Relaxed structures from a DFT study of one Rh atom on free-standing monolayer 1H-TaS2 with O in place of one S of the upper face

They can include metastable forms and reference structures, such as a clean host or a free molecule. Learned potentials proposed many of the starting structures, and made any amorphous part.

A slab (ORhS31Ta16, net moment 2 μB), relaxed in rev-vdW-DF2:
49
Lattice="13.3021 0 0 -6.6511 11.52 0 0 0 17" pbc="T T F"
S 6.634 11.516 6.648
S 1.665 2.903 6.735
S 5.001 2.895 6.725
S -3.307 11.516 6.732
S 8.342 2.901 6.812
S 11.627 2.898 6.804
S -3.32 5.768 6.847
S 0.015 5.775 6.817
S 3.316 5.79 6.806
S 6.673 5.785 6.813
S 8.316 8.627 6.803
S -1.647 8.653 6.813
S 1.706 8.67 6.85
S 0.013 11.503 6.804
S 4.999 8.684 6.919
S 3.36 11.515 6.919
Ta 1.692 0.974 8.257
Ta 4.978 1.017 8.319
Ta 0.024 3.816 8.346
Ta 3.362 3.811 8.32
Ta 6.593 3.811 8.349
Ta -3.344 9.634 8.343
Ta 8.243 1.002 8.384
Ta 11.754 0.976 8.378
Ta 10.006 3.831 8.395
Ta -1.628 6.748 8.39
Ta 4.99 6.655 8.386
Ta 1.664 6.758 8.394
Ta 8.321 6.756 8.395
Ta 0.025 9.583 8.392
Ta 6.723 9.699 8.382
Ta 3.301 9.588 8.512
O 0.129 0.081 9.334
S 3.291 0.029 9.877
S 6.586 0.013 9.917
S 1.667 2.839 9.878
S 4.974 2.879 9.931
S 8.293 2.932 9.93
S 0.01 5.734 9.931
S 3.303 5.708 9.919
S 6.679 5.723 9.93
S -3.316 5.77 9.944
S -1.684 8.67 9.933
S 9.849 0.155 10.006
S -1.615 2.883 9.953
S 5.059 8.457 10.018
S 1.646 8.637 10.024
S -4.964 8.687 9.955
Rh 5.18 10.675 10.352

A slab (ORhS31Ta16, net moment 2 μB), relaxed in rev-vdW-DF2:
49
Lattice="13.3021 0 0 -6.6511 11.52 0 0 0 17" pbc="T T F"
S -0.004 0.027 6.355
S 3.331 0.023 6.519
S 9.965 0.023 6.54
S 4.971 8.606 6.54
S 6.654 0.019 6.556
S 1.67 2.878 6.572
S 4.99 2.881 6.602
S 8.312 2.873 6.581
S 11.629 2.883 6.604
S -0.012 5.78 6.603
S 3.333 5.756 6.59
S 6.644 5.755 6.569
S 9.976 5.755 6.591
S -4.97 8.606 6.553
S -1.663 8.635 6.573
S 1.652 8.638 6.598
Ta 6.641 9.685 7.971
Ta 1.628 0.889 8.068
Ta 5 0.939 8.142
Ta 11.681 0.873 8.095
Ta 8.289 0.956 8.147
Ta 0.025 3.837 8.14
Ta 3.36 9.647 8.11
Ta -3.33 9.661 8.105
Ta -0.025 9.653 8.138
Ta 3.334 3.832 8.157
Ta 6.67 3.84 8.17
Ta 9.922 3.835 8.161
Ta -1.706 6.736 8.158
Ta 1.699 6.707 8.158
Ta 5.019 6.703 8.161
Ta 8.277 6.681 8.157
O 0.011 0.077 9.08
S 8.297 8.664 9.644
S 3.263 0.017 9.698
S 6.649 0.009 9.732
S 10.02 0.014 9.701
S 1.636 2.814 9.682
S 11.658 2.831 9.669
S 4.982 2.861 9.711
S 8.316 2.855 9.736
S 3.331 5.749 9.73
S -0.013 5.767 9.705
S 6.644 5.75 9.749
S 9.974 5.753 9.731
S -1.677 8.665 9.697
S 1.662 8.665 9.675
S 5.004 8.657 9.665
Rh 6.655 9.879 10.645

A slab (ORhS31Ta16, net moment 2 μB), relaxed in rev-vdW-DF2:
49
Lattice="13.3021 0 0 -6.6511 11.52 0 0 0 17" pbc="T T F"
S 13.266 0.019 6.254
S -1.681 8.655 6.449
S 6.615 0.022 6.46
S 9.936 0.046 6.488
S 3.288 0.057 6.47
S 1.649 2.892 6.463
S 4.95 2.909 6.532
S 8.281 2.9 6.489
S 11.576 2.894 6.476
S -0.035 5.774 6.5
S 3.308 5.766 6.543
S 6.604 5.777 6.542
S 9.936 5.779 6.463
S 8.246 8.645 6.459
S 1.629 8.667 6.488
S 4.969 8.65 6.46
Ta -3.359 9.61 7.942
Ta 1.513 0.933 7.984
Ta 11.715 0.928 8.005
Ta -0.037 3.805 8.022
Ta -1.738 6.754 8.04
Ta -0.055 9.647 8.043
Ta 3.324 9.632 8.024
Ta 6.606 9.736 7.979
Ta 4.988 0.944 8.062
Ta 8.266 0.99 8.056
Ta 3.253 3.819 8.09
Ta 6.647 3.832 8.089
Ta 9.93 3.86 8.054
Ta 8.327 6.747 8.062
Ta 1.617 6.762 8.063
Ta 4.957 6.804 8.09
O 13.26 0.015 9.019
S 6.627 0.007 9.644
S 9.991 0.043 9.575
S 3.22 0.068 9.558
S 1.574 2.831 9.614
S 11.605 2.849 9.584
S 4.952 2.892 9.633
S 8.309 2.885 9.644
S -0.046 5.744 9.584
S 3.293 5.774 9.629
S 6.619 5.782 9.624
S 9.955 5.776 9.638
S -1.658 8.641 9.607
S 1.649 8.69 9.599
S 4.986 8.749 9.614
S 8.193 8.699 9.569
Rh -3.387 9.635 10.746

A slab (ORhS31Ta16, net moment 2 μB), relaxed in rev-vdW-DF2:
49
Lattice="13.3021 0 0 -6.6511 11.52 0 0 0 17" pbc="T T F"
S -6.467 11.38 6.478
S 3.182 11.492 6.742
S -4.896 8.541 6.844
S 4.947 8.525 6.829
S 3.378 0.025 6.903
S 6.612 5.683 6.939
S 6.655 0.059 6.99
S 0.005 5.723 7.019
S 3.299 5.687 6.996
S -3.325 5.758 7.011
S -1.605 8.628 6.965
S 1.661 8.621 6.955
S 1.567 2.856 7.129
S 4.926 2.874 7.056
S 8.301 2.896 7.055
S 11.578 2.928 7.113
Ta 11.796 0.664 7.897
Ta 6.674 9.472 8.284
Ta 1.639 0.814 8.44
Ta 3.405 9.626 8.415
Ta 4.999 6.678 8.513
Ta 8.235 6.686 8.498
Ta -3.317 9.624 8.453
Ta 0.038 9.652 8.523
Ta 4.955 0.928 8.571
Ta 8.363 0.966 8.55
Ta 3.263 3.86 8.611
Ta 6.604 3.888 8.605
Ta 9.942 3.923 8.647
Ta -1.657 6.734 8.558
Ta 1.669 6.724 8.553
Ta -0.087 3.966 8.724
O 6.705 11.279 9.227
S 10.328 0.196 9.905
S 1.753 8.727 10.044
S 5.046 8.693 9.971
S 8.277 8.681 9.977
S 6.698 0.041 10.113
Rh -0.775 1.493 10.144
S 4.915 2.849 10.143
S 3.316 5.782 10.134
S 6.62 5.785 10.142
S -3.394 5.905 10.127
S -1.659 8.699 10.059
S -3.405 11.473 10.081
S 8.307 2.864 10.152
S 0.034 5.92 10.183
S 1.392 2.6 10.262
S -1.742 3.474 10.522

A slab (ORhS31Ta16, net moment 2 μB), relaxed in rev-vdW-DF2:
49
Lattice="13.3021 0 0 -6.6511 11.52 0 0 0 17" pbc="T T F"
S -3.037 11.334 6.661
S 6.572 11.44 6.876
S 5.013 2.915 6.983
S 1.681 3.13 6.991
S 9.992 5.727 7.032
S 6.675 5.767 7.035
S -1.579 8.549 6.994
S 8.276 8.613 6.984
S 0.1 11.503 6.978
S 8.366 2.871 7.07
S 3.303 5.827 7.068
S 1.658 8.625 7.08
S 4.942 8.644 7.083
S 10.029 0.013 7.168
S 11.655 2.848 7.183
S -0.004 5.72 7.167
Ta 1.838 0.945 7.735
Ta -3.283 9.531 8.447
Ta 5.058 0.952 8.467
Ta 8.249 0.981 8.648
Ta 3.471 3.921 8.62
Ta 6.673 3.854 8.6
Ta -1.738 6.714 8.648
Ta 5.027 6.666 8.617
Ta 8.359 6.703 8.598
Ta 6.627 9.542 8.612
Ta -0.025 9.627 8.599
Ta 9.942 3.895 8.674
Ta 1.661 6.738 8.681
Ta 3.265 9.589 8.669
Ta 11.669 0.992 8.808
Ta -0.042 3.844 8.816
O 6.206 11.158 9.711
S 3.147 0.071 9.78
Rh 0.862 1.218 9.875
S 5.001 2.815 10.129
S -4.98 8.697 10.116
S -1.714 8.691 10.144
S 6.576 0.012 10.167
S 9.917 0.008 10.243
S 8.288 2.883 10.209
S 3.356 5.808 10.22
S 6.68 5.761 10.176
S 9.944 5.797 10.248
S 4.965 8.609 10.182
S 1.601 8.666 10.226
S 11.534 2.918 10.339
S 1.767 3.23 10.323
S -0.052 5.843 10.254

A slab (ORhS31Ta16, net moment 2 μB), relaxed in rev-vdW-DF2:
49
Lattice="13.3021 0 0 -6.6511 11.52 0 0 0 17" pbc="T T F"
S 0.988 3.222 6.114
S 11.447 2.707 7.194
S 0.003 5.965 7.206
S 6.57 11.384 7.195
S 9.92 5.729 7.32
S 6.586 0.011 7.418
S 3.273 0.126 7.361
S 8.272 2.815 7.433
S 4.956 8.53 7.442
S 1.629 8.625 7.398
S 8.298 8.591 7.425
S -1.71 8.666 7.374
S 3.267 11.446 7.4
Ta 2.604 2.459 7.481
S 6.623 5.713 7.478
S 4.976 2.875 7.635
S 3.276 5.521 7.607
Ta -0.131 3.885 8.389
Rh 1.492 0.455 8.882
Ta 11.699 0.807 8.866
Ta 9.971 3.829 8.896
Ta -1.73 6.684 8.866
Ta 8.28 0.886 9.005
Ta 8.345 6.635 8.978
Ta 1.658 6.742 8.956
Ta 3.28 9.539 8.984
Ta -3.345 9.591 8.973
Ta -0.054 9.605 8.964
Ta 6.614 9.596 8.96
Ta 5.055 0.841 9.117
Ta 6.733 3.802 9.088
Ta 4.98 6.655 9.052
Ta 3.746 3.983 9.621
S 1.637 2.799 9.67
O 6.457 11.336 9.964
S -1.493 2.824 10.256
S -0.016 5.582 10.292
S -3.267 5.699 10.506
S -1.696 8.564 10.494
S 1.598 8.608 10.537
S 5.002 8.627 10.549
S 8.295 8.611 10.515
S -3.452 11.482 10.541
S 3.395 11.491 10.504
S 8.451 2.814 10.561
S 6.687 5.753 10.607
S 0.025 11.424 10.629
S 3.23 5.947 10.787
S 5.209 2.702 10.886

A slab (ORhS31Ta16), relaxed in rev-vdW-DF2:
49
Lattice="13.3021 0 0 -6.6511 11.52 0 0 0 17" pbc="T T F"
S -0.185 0.523 6.578
S 3.392 0.074 6.753
S -4.6 8.202 6.752
S 1.711 2.974 6.893
S -1.541 8.632 6.914
S 6.69 0.042 6.974
S 5.006 2.91 7.013
S 11.583 2.964 7.027
S 10.015 5.652 6.997
S 0.044 5.801 6.969
S 3.399 5.804 7.036
Rh 7.36 9.988 6.97
S 3.324 11.494 7.044
S 8.305 2.856 7.053
S 6.599 5.753 7.061
S 1.738 8.656 7.052
S 5.157 8.718 7.292
Ta 1.607 0.931 8.24
Ta -3.326 9.649 8.285
Ta 4.964 0.93 8.505
Ta 11.64 1.023 8.543
Ta 0.057 3.874 8.518
Ta -1.641 6.707 8.516
Ta 0.013 9.668 8.527
Ta 8.328 0.945 8.619
Ta 3.309 3.85 8.555
Ta 6.654 3.812 8.63
Ta 9.918 3.817 8.628
Ta 8.333 6.554 8.561
Ta 1.712 6.708 8.581
Ta 4.987 6.695 8.702
Ta 3.329 9.651 8.677
Ta 6.488 9.725 9.183
O 13.23 0.109 9.489
S -3.479 11.479 9.927
S 1.619 2.728 10.002
S -4.932 8.576 10.025
S -1.749 8.673 9.988
S 6.582 0.013 10.129
S 4.937 2.821 10.116
S -1.609 2.881 10.113
S -3.265 5.767 10.146
S -0.01 5.768 10.099
S 1.593 8.635 10.14
S 10.006 0.038 10.195
S 8.301 2.845 10.204
S 3.289 5.697 10.193
S 6.662 5.731 10.212
S 4.819 8.547 10.422

A slab (ORhS31Ta16, net moment 2 μB), relaxed in rev-vdW-DF2:
49
Lattice="13.3021 0 0 -6.6511 11.52 0 0 0 17" pbc="T T F"
S 6.252 11.065 6.591
S -1.381 2.695 6.769
S 1.859 3.464 6.777
S -0.017 5.896 6.94
S 3.197 11.481 6.928
Rh 0.819 1.456 6.96
S 8.356 2.864 7.039
S -3.315 5.748 7.015
S 6.676 5.748 7.031
S 4.912 8.533 7.038
S 1.588 8.674 7.041
S 6.558 0.05 7.05
S 5.023 2.871 7.073
S 3.378 5.874 7.053
S -4.976 8.643 7.051
S -1.744 8.7 7.057
S 3.013 0.22 7.278
Ta 11.631 0.748 8.351
Ta 0.066 3.954 8.402
Ta 10.066 3.819 8.542
Ta 6.569 9.524 8.546
Ta 8.322 0.929 8.585
Ta 6.707 3.876 8.625
Ta 3.464 3.963 8.602
Ta -1.651 6.712 8.562
Ta 5.06 6.684 8.646
Ta 8.295 6.688 8.607
Ta 1.638 6.759 8.593
Ta -3.384 9.645 8.649
Ta 3.274 9.616 8.571
Ta -0.076 9.663 8.611
Ta 4.967 0.979 8.678
Ta 1.565 0.813 9.209
O 6.58 11.362 9.53
S -1.488 2.72 9.898
S 10.059 0.026 10.1
S 8.424 2.871 10.123
S 1.728 3 10.094
S -0.014 5.724 10.12
S 10.014 5.693 10.122
S 1.619 8.672 10.143
S 6.667 0.028 10.199
S 5.038 2.901 10.206
S 6.71 5.744 10.222
S 3.313 5.836 10.186
S -1.694 8.616 10.159
S 8.279 8.644 10.162
S 4.954 8.659 10.155
S -3.227 11.468 10.409

A slab (ORhS31Ta16), relaxed in rev-vdW-DF2:
49
Lattice="13.3021 0 0 -6.6511 11.52 0 0 0 17" pbc="T T F"
S -0.005 0.856 6.431
S 2.268 2.87 6.721
S 11.011 2.865 6.694
Rh -0.013 3.105 6.963
S -3.265 11.373 7.029
S 3.259 11.367 7.027
S 5.108 2.875 7.162
S 8.184 2.865 7.175
S -3.336 5.791 7.229
S 3.336 5.793 7.227
S 6.648 5.783 7.241
S -1.66 8.559 7.191
S 1.665 8.554 7.186
S -0.01 11.449 7.175
S 5.063 8.663 7.284
S 8.221 8.667 7.284
S -0.002 5.577 7.355
Ta 1.737 1.097 8.261
Ta 11.553 1.106 8.253
Ta 4.973 0.932 8.688
Ta 8.341 0.919 8.69
Ta 3.469 3.811 8.714
Ta 9.841 3.794 8.713
Ta -3.309 9.545 8.736
Ta 0.02 9.503 8.747
Ta 3.293 9.556 8.747
Ta 6.638 3.88 8.799
Ta -1.684 6.712 8.832
Ta 1.685 6.712 8.835
Ta 4.982 6.675 8.833
Ta 8.31 6.674 8.829
Ta 6.633 9.551 8.944
O 6.652 11.487 9.018
Ta 0.021 3.975 9.254
S 3.127 0.018 10.108
S 10.178 0.026 10.116
S 1.759 2.714 10.195
S 11.565 2.726 10.184
S -0.01 11.496 10.243
S 4.999 2.796 10.318
S 8.301 2.798 10.309
S 3.326 5.707 10.368
S 6.65 5.746 10.404
S 9.974 5.709 10.359
S -4.99 8.644 10.399
S 4.976 8.64 10.41
S -1.685 8.673 10.35
S 1.684 8.667 10.366
S -0.004 5.925 10.57

A slab (ORhS31Ta16, net moment 2 μB), relaxed in rev-vdW-DF2:
49
Lattice="13.3021 0 0 -6.6511 11.52 0 0 0 17" pbc="T T F"
Rh 0.001 3.814 6.338
S 6.65 11.509 7.275
S 6.651 0.009 7.488
S 9.983 0.002 7.47
S 1.741 2.848 7.49
S 5.006 2.901 7.516
S 8.294 2.904 7.507
S 11.571 2.853 7.504
S -0.002 5.795 7.495
S 3.348 5.762 7.475
S 6.645 5.785 7.518
S 9.952 5.764 7.473
S -1.695 8.642 7.462
S 1.682 8.645 7.474
S 5.018 8.623 7.473
S 8.276 8.626 7.484
S -3.341 11.518 7.468
Ta 1.553 0.896 9.001
Ta 11.741 0.892 9
Ta 4.946 0.963 9.042
Ta 8.345 0.975 9.041
Ta -1.698 6.701 9.036
Ta 1.699 6.693 9.042
Ta -3.371 9.585 9.025
Ta -0.016 9.562 9.014
Ta 3.375 9.584 9.023
Ta 6.636 9.702 9.017
Ta 0.012 3.819 9.114
Ta 3.31 3.89 9.07
Ta 6.659 3.886 9.086
Ta 9.98 3.89 9.067
Ta 4.978 6.74 9.08
Ta 8.32 6.731 9.081
O -6.647 11.51 10.037
S 3.264 0.007 10.584
S 10.031 0.008 10.579
S 1.66 2.807 10.607
S 11.643 2.811 10.598
S 4.981 2.868 10.619
S 8.32 2.87 10.625
S -0.005 5.773 10.604
S -1.678 8.653 10.588
S 1.67 8.658 10.577
S 5.023 8.688 10.618
S 8.271 8.692 10.608
S 0.001 11.513 10.572
S -3.311 5.768 10.658
S 3.312 5.767 10.662
S 6.645 5.793 10.651

A slab (ORhS31Ta16, net moment 2 μB), relaxed in rev-vdW-DF2:
49
Lattice="13.3021 0 0 -6.6511 11.52 0 0 0 17" pbc="T T F"
S 6.462 11.377 6.481
S -3.187 11.493 6.748
S 8.354 8.524 6.83
S 9.919 0.025 6.904
S 6.683 5.682 6.942
S 4.887 8.543 6.858
S 6.645 0.057 6.995
S -0.007 5.723 7.019
S 9.999 5.69 7.001
S 3.316 5.758 7.017
S -1.668 8.621 6.959
S 1.6 8.628 6.968
S -1.569 2.86 7.127
S 1.72 2.926 7.121
S 4.995 2.887 7.058
S 8.365 2.877 7.065
Ta 1.501 0.658 7.903
Ta 6.639 9.472 8.287
Ta 11.659 0.822 8.436
Ta -3.403 9.625 8.42
Ta 5.06 6.682 8.506
Ta 8.294 6.679 8.518
Ta 3.306 9.623 8.462
Ta -0.041 9.657 8.526
Ta 8.356 0.928 8.576
Ta 4.934 0.957 8.557
Ta 3.367 3.915 8.65
Ta 6.691 3.892 8.608
Ta 10.045 3.866 8.611
Ta -1.668 6.725 8.558
Ta 1.65 6.737 8.562
Ta 0.079 3.97 8.728
O 6.583 11.277 9.231
S 2.968 0.199 9.909
S -1.759 8.726 10.05
S 5.02 8.681 9.977
S 8.253 8.694 9.978
S 6.605 0.041 10.118
Rh 0.765 1.496 10.146
S 8.381 2.854 10.141
S -3.319 5.785 10.134
S 6.678 5.785 10.148
S 3.383 5.904 10.131
S 1.652 8.698 10.067
S 3.406 11.476 10.085
S 4.993 2.858 10.159
S -0.036 5.917 10.191
S -1.397 2.6 10.263
S 1.744 3.472 10.519

A slab (ORhS31Ta16, net moment 2 μB), relaxed in rev-vdW-DF2:
49
Lattice="13.3021 0 0 -6.6511 11.52 0 0 0 17" pbc="T T F"
S 0.034 0.031 6.702
S 0.031 5.741 6.844
S 9.96 5.759 6.786
S 8.304 8.646 6.818
S -1.656 8.666 6.838
S 6.637 0.02 6.896
S 9.984 0.011 6.871
S 11.656 2.845 6.854
S 8.288 2.858 6.879
S 3.341 5.728 6.89
S 6.627 5.738 6.859
S 1.678 8.632 6.878
S 5.004 8.633 6.873
S 3.344 0.062 6.963
S 1.727 2.824 7.013
S 4.957 2.843 7.003
Ta -1.677 6.701 8.347
Ta 11.74 0.891 8.4
Ta 0.007 3.827 8.425
Ta 9.985 3.86 8.372
Ta 1.684 6.691 8.439
Ta 8.313 6.72 8.371
Ta -3.359 9.616 8.387
Ta 0.006 9.61 8.433
Ta 3.341 9.61 8.425
Ta 6.682 9.675 8.387
Ta 1.557 0.814 8.505
Ta 8.321 0.938 8.459
Ta 6.638 3.848 8.457
Ta 3.345 3.913 8.533
Ta 5.001 6.721 8.457
Ta 5.089 0.891 8.573
O 6.624 11.495 9.448
S 11.581 2.837 9.936
S -3.328 5.772 9.94
S -1.668 8.593 9.931
S 8.278 8.628 9.942
S 10.046 0.002 9.991
S 8.374 2.889 9.972
S -0.052 5.797 9.953
S 6.698 5.803 9.991
S 1.68 8.634 9.982
S 5.035 8.69 9.977
S 3.333 5.813 10.055
S 0.066 11.472 10.077
S 5.243 2.968 10.233
S -3.33 11.219 10.215
Rh 3.235 1.946 10.298
S 1.281 2.969 10.254

A slab (ORhS31Ta16, net moment 2 μB), relaxed in rev-vdW-DF2:
49
Lattice="13.3021 0 0 -6.6511 11.52 0 0 0 17" pbc="T T F"
S -1.598 3.147 6.478
S 3.211 11.339 6.575
S 1.77 2.948 6.672
S 0.062 5.834 6.73
S -3.216 11.501 6.743
S 6.683 0.027 6.778
S 5.061 2.934 6.812
S 8.338 2.902 6.776
S 3.429 5.801 6.849
S -3.334 5.872 6.81
S 1.711 8.605 6.809
S -1.656 8.672 6.818
S 6.697 5.826 6.861
S 5.118 8.71 7.042
S -5.053 8.757 7.056
S 0.074 0.009 7.55
Ta 11.312 1.247 7.744
Ta 0.105 3.934 8.227
Ta 5.016 0.955 8.332
Ta 8.361 0.962 8.314
Rh 2.114 1.195 8.265
Ta 3.34 3.842 8.339
Ta 9.99 3.925 8.31
Ta 0.051 9.614 8.349
Ta 6.731 3.897 8.39
Ta -1.588 6.72 8.351
Ta 1.696 6.686 8.372
Ta -3.227 9.65 8.435
Ta 3.291 9.6 8.398
Ta 5.077 6.692 8.488
Ta 8.329 6.712 8.475
Ta 6.676 9.448 8.916
S -1.609 2.832 9.732
S 10.181 0.076 9.768
Ta -0.043 0.957 9.776
S 3.379 0.034 9.946
S 6.714 0.029 9.897
S 5.022 2.89 9.895
S 8.385 2.861 9.9
S 0.034 5.7 9.911
S -3.236 5.75 9.947
S -1.579 8.634 9.937
S 1.673 8.617 9.939
S 1.59 2.81 9.967
S 3.336 5.71 9.956
S 6.71 5.722 10.042
S -4.773 8.577 10.148
S 4.817 8.567 10.138
O 6.653 10.796 10.522

A slab (ORhS31Ta16, net moment 2 μB), relaxed in rev-vdW-DF2:
49
Lattice="13.3021 0 0 -6.6511 11.52 0 0 0 17" pbc="T T F"
S 6.452 11.416 6.705
S 1.659 3.167 6.755
S -3.078 11.385 6.765
S 6.681 0.022 6.937
S 9.94 0.016 6.886
S -1.642 2.867 6.925
S 8.323 2.888 6.934
S -0.033 5.776 6.912
S 3.359 5.774 6.932
S 6.655 5.767 6.938
S 9.967 5.754 6.934
S -1.672 8.608 6.91
S 1.649 8.638 6.947
S 4.99 8.602 6.882
S -4.992 8.667 6.932
S 4.973 2.873 6.954
Rh 1.705 0.989 7.394
Ta 11.648 0.894 8.423
Ta 3.365 9.613 8.446
Ta 6.595 9.658 8.423
Ta 4.971 0.901 8.49
Ta 8.338 0.979 8.496
Ta 3.254 3.85 8.486
Ta 6.672 3.848 8.503
Ta 9.98 3.837 8.498
Ta 0.051 3.86 8.476
Ta -1.67 6.719 8.487
Ta 1.653 6.663 8.481
Ta 5.004 6.735 8.494
Ta 8.321 6.718 8.499
Ta -3.285 9.643 8.479
Ta -0.062 9.616 8.483
Ta 1.461 0.849 9.671
O 6.454 11.41 9.672
S 6.674 0.015 10.047
S 10.009 0.002 10.027
S -1.602 2.803 10.02
S 4.966 2.872 10.024
S -0.029 5.766 10.048
S 3.348 5.77 10.046
S 1.671 8.649 9.988
S -5.029 8.731 10.014
S 5.01 8.667 10.028
S 8.33 2.884 10.068
S 6.653 5.775 10.062
S 9.974 5.758 10.064
S -1.677 8.614 10.052
S 1.653 3.103 10.295
S -3.142 11.411 10.295

A slab (ORhS31Ta16, net moment 2 μB), relaxed in rev-vdW-DF2:
49
Lattice="13.3021 0 0 -6.6511 11.52 0 0 0 17" pbc="T T F"
S 12.993 0.17 6.656
Rh -5.001 10.573 6.714
S 3.581 0.167 6.89
S 8.294 8.342 6.89
S 1.672 2.934 7.025
S -1.608 8.608 7.038
S 4.945 8.603 7.021
S 6.703 0.031 7.147
S 9.92 0.042 7.137
S 11.574 2.907 7.135
S 3.348 5.745 7.1
S 9.975 5.7 7.147
S -0.001 5.761 7.107
S 1.659 8.643 7.103
S 5.041 2.911 7.18
S 8.322 2.876 7.209
S 6.65 5.701 7.182
Ta 1.568 1.028 8.514
Ta -3.249 9.554 8.546
Ta 6.543 9.642 8.508
Ta 11.724 0.913 8.62
Ta 0.006 3.809 8.64
Ta 3.354 9.604 8.64
Ta 4.987 0.935 8.702
Ta 3.301 3.836 8.672
Ta -1.682 6.725 8.657
Ta 1.688 6.713 8.654
Ta 4.977 6.747 8.672
Ta 8.335 6.737 8.702
Ta -0.013 9.614 8.657
Ta 8.31 0.951 8.769
Ta 6.673 3.827 8.785
Ta 9.984 3.849 8.768
O -6.585 11.481 9.432
S -5.031 8.761 10.088
S -3.449 11.497 10.088
S -1.611 2.809 10.234
S 1.645 2.81 10.202
S 0.006 5.754 10.2
S 3.328 5.757 10.236
S 1.669 8.64 10.204
S -1.695 8.659 10.209
S 5.039 8.694 10.201
S 3.413 11.509 10.232
S 4.944 2.856 10.27
S 8.34 2.866 10.344
S -3.318 5.797 10.282
S 6.649 5.811 10.268
S -0.029 11.495 10.283

A slab (ORhS31Ta16, net moment 2 μB), relaxed in rev-vdW-DF2:
49
Lattice="13.3021 0 0 -6.6511 11.52 0 0 0 17" pbc="T T F"
S 6.663 11.491 6.35
S 1.68 2.859 6.527
S 11.61 2.895 6.547
S 3.329 5.736 6.55
S 4.997 8.603 6.526
S 3.28 11.505 6.548
S 4.973 2.866 6.6
S 8.303 2.865 6.569
S 6.637 5.748 6.601
S 9.964 5.738 6.587
S -0.01 5.75 6.589
S -1.65 8.612 6.595
S 1.648 8.622 6.589
S 8.299 8.618 6.592
S -3.332 11.511 6.593
S -0.006 11.509 6.587
Ta 11.71 0.899 7.97
Ta 1.565 0.953 8.081
Ta 0.031 3.779 8.105
Ta 3.31 3.857 8.144
Ta 1.699 6.679 8.14
Ta 4.946 6.693 8.145
Ta -3.322 9.575 8.14
Ta 3.375 9.569 8.105
Ta 6.59 9.655 8.08
Ta 5.005 0.963 8.161
Ta 8.299 0.987 8.161
Ta 6.652 3.817 8.172
Ta 9.928 3.807 8.161
Ta -1.698 6.675 8.158
Ta 8.302 6.673 8.161
Ta 0.004 9.621 8.158
O -6.585 11.459 9.078
S 1.644 2.809 9.7
S 11.642 2.835 9.652
S 4.954 2.871 9.717
S 0.005 5.726 9.682
S 3.321 5.741 9.74
S 9.96 5.741 9.737
S 6.623 5.762 9.716
S -1.662 8.618 9.712
S 1.677 8.621 9.684
S 5.022 8.659 9.7
S 8.265 8.675 9.671
S -3.398 11.513 9.67
S -0.01 11.512 9.736
S 3.349 11.508 9.651
S 8.301 2.866 9.753
Rh 11.869 0.806 10.65

A slab (ORhS31Ta16, net moment 2 μB), relaxed in rev-vdW-DF2:
49
Lattice="13.3021 0 0 -6.6511 11.52 0 0 0 17" pbc="T T F"
Rh 1.7 0.999 6.305
S 6.544 11.474 7.235
S 3.364 0.012 7.522
S 6.642 0.039 7.493
S 9.942 0.051 7.51
S 1.681 2.943 7.507
S 4.989 2.911 7.504
S 8.299 2.909 7.533
S 11.579 2.881 7.472
S -0.04 5.778 7.49
S 3.34 5.764 7.495
S 9.93 5.753 7.489
S -1.691 8.637 7.478
S 5.001 8.621 7.498
S 8.263 8.62 7.47
S 1.637 8.656 7.484
S 6.646 5.761 7.55
Ta 11.737 0.963 9.016
Ta -0.051 3.798 9.021
Ta -1.742 6.713 9.048
Ta 1.668 6.695 9.027
Ta -3.408 9.586 9.03
Ta -0.055 9.638 9.028
Ta 3.35 9.623 9.023
Ta 6.679 9.702 9.017
Ta 1.547 0.919 9.089
Ta 4.982 1.02 9.078
Ta 8.267 1.004 9.088
Ta 3.337 3.832 9.084
Ta 6.634 3.832 9.12
Ta 9.963 3.87 9.092
Ta 4.974 6.718 9.09
Ta 8.324 6.733 9.093
O 13.276 0.002 10.022
S 3.26 0.008 10.596
S 10.02 0.019 10.584
S 1.619 2.848 10.605
S 11.64 2.827 10.626
S -0.018 5.761 10.575
S 3.292 5.776 10.641
S -1.691 8.661 10.592
S 1.639 8.657 10.561
S 5.011 8.706 10.598
S 8.247 8.703 10.636
S -0.024 11.513 10.639
S 4.948 2.885 10.695
S 8.32 2.89 10.67
S 6.64 5.786 10.655
S 9.967 5.772 10.668

A slab (ORhS31Ta16, net moment 2 μB), relaxed in rev-vdW-DF2:
49
Lattice="13.3021 0 0 -6.6511 11.52 0 0 0 17" pbc="T T F"
S 6.372 11.363 6.689
S 1.658 3.237 6.81
S -3.028 11.349 6.784
S 6.692 0.025 7.13
S 9.934 0.026 7.119
S 4.977 2.878 7.144
S 11.622 2.889 7.136
S -0.042 5.797 7.13
S 3.345 5.823 7.135
S 6.656 5.768 7.129
S 9.953 5.772 7.146
S 4.949 8.613 7.147
S 8.31 8.643 7.134
S 8.305 2.887 7.163
S -1.657 8.609 7.153
S 1.643 8.635 7.173
Ta 1.656 0.965 7.26
Ta 4.989 0.908 8.67
Ta 11.629 0.939 8.657
Ta 8.313 0.959 8.723
Ta 0.017 3.871 8.668
Ta 3.317 3.899 8.667
Ta 6.655 3.879 8.721
Ta 9.947 3.873 8.721
Ta -1.686 6.703 8.715
Ta 1.646 6.688 8.706
Ta 5.024 6.692 8.717
Ta 8.284 6.699 8.72
Ta 3.302 9.648 8.701
Ta 6.629 9.613 8.657
Ta -3.299 9.656 8.671
Ta -0.031 9.656 8.706
Rh 1.461 0.839 9.52
O 6.338 11.343 9.609
S 11.658 2.838 10.227
S 4.933 2.856 10.226
S -1.69 8.64 10.25
S 1.646 8.635 10.244
S -5.023 8.7 10.234
S 4.983 8.659 10.242
S 6.642 0.037 10.279
S 9.996 0.029 10.276
S 8.302 2.884 10.28
S 1.656 3.021 10.261
S -0.03 5.751 10.27
S 3.333 5.775 10.269
S 6.649 5.77 10.309
S 9.963 5.78 10.291
S -3.216 11.455 10.311
